Relaxed crystal structures

Mg5P8 (C2/m), relaxed in r2SCAN:
{"group": "C2/m", "cell": {"a": 6.42, "b": 11.102, "c": 7.023, "beta": 107.71}, "sites": [["Mg", "2a", 0, 0, 0], ["Mg", "4g", 0, 0.331, 0], ["Mg", "4h", 0, 0.1666, 0.5], ["P", "4i", 0.2576, 0, 0.7447], ["P", "4i", 0.4461, 0, 0.3322], ["P", "8j", 0.2418, 0.3386, 0.7467]]}
